Relaxed structures: Fm-3m Cu(100) on Pm-3m ScRh3(100)

5 cells of Cu(100) on 2 of ScRh3(100), with [031] along [011]; the film is strained by −2.5% and −2.5% in the plane and +3.1% along its normal. The learned potential PET-MAD placed the film on the substrate, for up to three pairs of terminations. DFT then relaxed up to 6 Å on each side of the interface, with the rest of the substrate held and the rest of the film rigid, and the same atoms of each slab alone.

The interface (Cu35Rh18Sc6), relaxed in r2SCAN+rVV10:
59
Lattice="3.8909 3.8909 0 -3.8909 3.8909 0 0 0 35.84" pbc="T T F"
Rh -1.944 1.946 6.61
Sc -3.888 3.891 6.584
Sc 0.003 3.891 6.584
Rh -1.944 5.836 6.61
Rh 0 1.946 8.493
Rh -1.945 3.89 8.493
Rh 1.946 3.89 8.493
Rh 0 5.837 8.493
Sc -0.002 0.003 10.438
Rh -1.946 1.947 10.421
Rh 1.945 1.947 10.421
Sc -0.002 3.894 10.438
Rh 0.023 1.955 12.382
Rh -1.939 3.872 12.38
Rh 1.937 3.918 12.383
Rh -0.023 5.832 12.381
Rh -1.949 1.961 14.197
Rh -1.939 5.833 14.196
Sc 3.879 3.898 14.375
Sc 0.011 3.885 14.455
Rh -0.578 1.859 16.394
Rh 2.006 3.304 16.399
Rh -2.02 4.427 16.376
Rh 0.546 5.887 16.383
Cu -0.011 7.769 18.229
Cu 0.792 2.322 18.429
Cu -1.572 3.071 18.427
Cu 1.541 4.689 18.424
Cu -0.826 5.435 18.422
Cu -0.779 1.534 20.218
Cu 2.331 3.116 20.217
Cu -0.015 3.88 20.214
Cu -2.36 4.643 20.219
Cu 0.748 6.225 20.217
Cu 0.765 2.324 22.05
Cu -1.571 3.1 22.05
Cu 3.876 3.88 22.064
Cu 1.541 4.66 22.05
Cu -0.795 5.436 22.05
Cu -0.793 1.546 23.885
Cu 2.32 3.102 23.885
Cu -0.015 3.88 23.885
Cu -2.349 4.658 23.885
Cu 0.763 6.215 23.885
Cu 0.764 2.324 25.698
Cu -1.571 3.102 25.698
Cu 3.877 3.88 25.698
Cu 1.542 4.659 25.698
Cu -0.793 5.437 25.698
Cu -0.794 1.543 27.525
Cu 2.318 3.1 27.525
Cu -0.016 3.878 27.525
Cu -2.35 4.656 27.525
Cu 0.762 6.212 27.525
Cu 0.763 2.321 29.304
Cu -1.571 3.099 29.304
Cu 3.876 3.877 29.304
Cu 1.542 4.655 29.304
Cu -0.793 5.433 29.304

The strained slab of Fm-3m Cu(100) alone (Cu35), relaxed in r2SCAN+rVV10:
35
Lattice="3.8909 3.8909 0 -3.8909 3.8909 0 0 0 24" pbc="T T F"
Cu 0.767 2.33 6.534
Cu -1.568 3.107 6.533
Cu 3.88 3.886 6.534
Cu 1.545 4.664 6.534
Cu -0.79 5.443 6.533
Cu -0.79 1.552 8.327
Cu 2.323 3.108 8.327
Cu -0.012 3.887 8.327
Cu -2.346 4.664 8.326
Cu 0.766 6.221 8.326
Cu 0.767 2.33 10.166
Cu -1.568 3.109 10.165
Cu 3.879 3.887 10.166
Cu 1.545 4.665 10.166
Cu -0.79 5.443 10.166
Cu -0.79 1.553 12.002
Cu 2.323 3.109 12.002
Cu -0.011 3.887 12.002
Cu -2.346 4.665 12.002
Cu 0.767 6.222 12.002
Cu 0.767 2.331 13.815
Cu -1.567 3.109 13.815
Cu 3.88 3.887 13.815
Cu 1.545 4.666 13.815
Cu -0.789 5.444 13.815
Cu -0.791 1.55 15.642
Cu 2.322 3.107 15.642
Cu -0.013 3.885 15.642
Cu -2.347 4.663 15.642
Cu 0.766 6.219 15.642
Cu 0.767 2.328 17.42
Cu -1.568 3.106 17.42
Cu 3.879 3.884 17.42
Cu 1.545 4.662 17.42
Cu -0.79 5.44 17.42

The interface (Cu35Rh18Sc6), relaxed in r2SCAN+rVV10:
59
Lattice="3.8909 3.8909 0 -3.8909 3.8909 0 0 0 35.84" pbc="T T F"
Rh 0.002 1.945 6.567
Rh -1.943 3.884 6.568
Rh 1.948 3.884 6.568
Rh 0.002 5.836 6.567
Sc 0.002 0.002 8.419
Rh -1.944 1.944 8.394
Sc 0.002 3.893 8.419
Rh -1.944 5.835 8.394
Rh 0.002 1.944 10.341
Rh -1.945 3.887 10.341
Rh 1.946 3.887 10.341
Rh 0.001 5.835 10.341
Sc 0.004 3.889 12.278
Rh -1.943 5.834 12.27
Rh 1.945 5.829 12.269
Sc -0.002 7.776 12.277
Rh 0.005 1.941 14.213
Rh -1.945 3.886 14.204
Rh 1.948 3.883 14.184
Rh -0.003 5.832 14.243
Sc -3.673 3.901 16.088
Sc -0.211 3.878 16.082
Rh 1.983 5.602 16.213
Rh 1.907 2.193 16.254
Cu 0.019 1.895 18.248
Cu -2.329 2.707 18.432
Cu 3.085 3.381 18.427
Cu 0.893 4.26 18.402
Cu -1.512 4.947 18.423
Cu 1.562 2.646 20.237
Cu -0.732 3.434 20.222
Cu -3.098 4.22 20.227
Cu 2.39 5.005 20.236
Cu 0.032 5.765 20.239
Cu 0.031 1.879 22.08
Cu -2.3 2.658 22.064
Cu 3.143 3.433 22.065
Cu 0.81 4.215 22.067
Cu -1.529 4.991 22.065
Cu 1.587 2.657 23.908
Cu -0.747 3.435 23.908
Cu -3.082 4.213 23.908
Cu 2.366 4.991 23.908
Cu 0.031 5.77 23.908
Cu 0.031 1.879 25.72
Cu -2.303 2.657 25.72
Cu 3.144 3.435 25.72
Cu 0.81 4.214 25.72
Cu -1.525 4.992 25.72
Cu 1.586 2.655 27.547
Cu -0.748 3.433 27.547
Cu -3.083 4.211 27.547
Cu 2.364 4.989 27.547
Cu 0.03 5.767 27.547
Cu 0.031 1.876 29.326
Cu -2.304 2.654 29.326
Cu 3.144 3.432 29.326
Cu 0.809 4.21 29.326
Cu -1.525 4.988 29.326
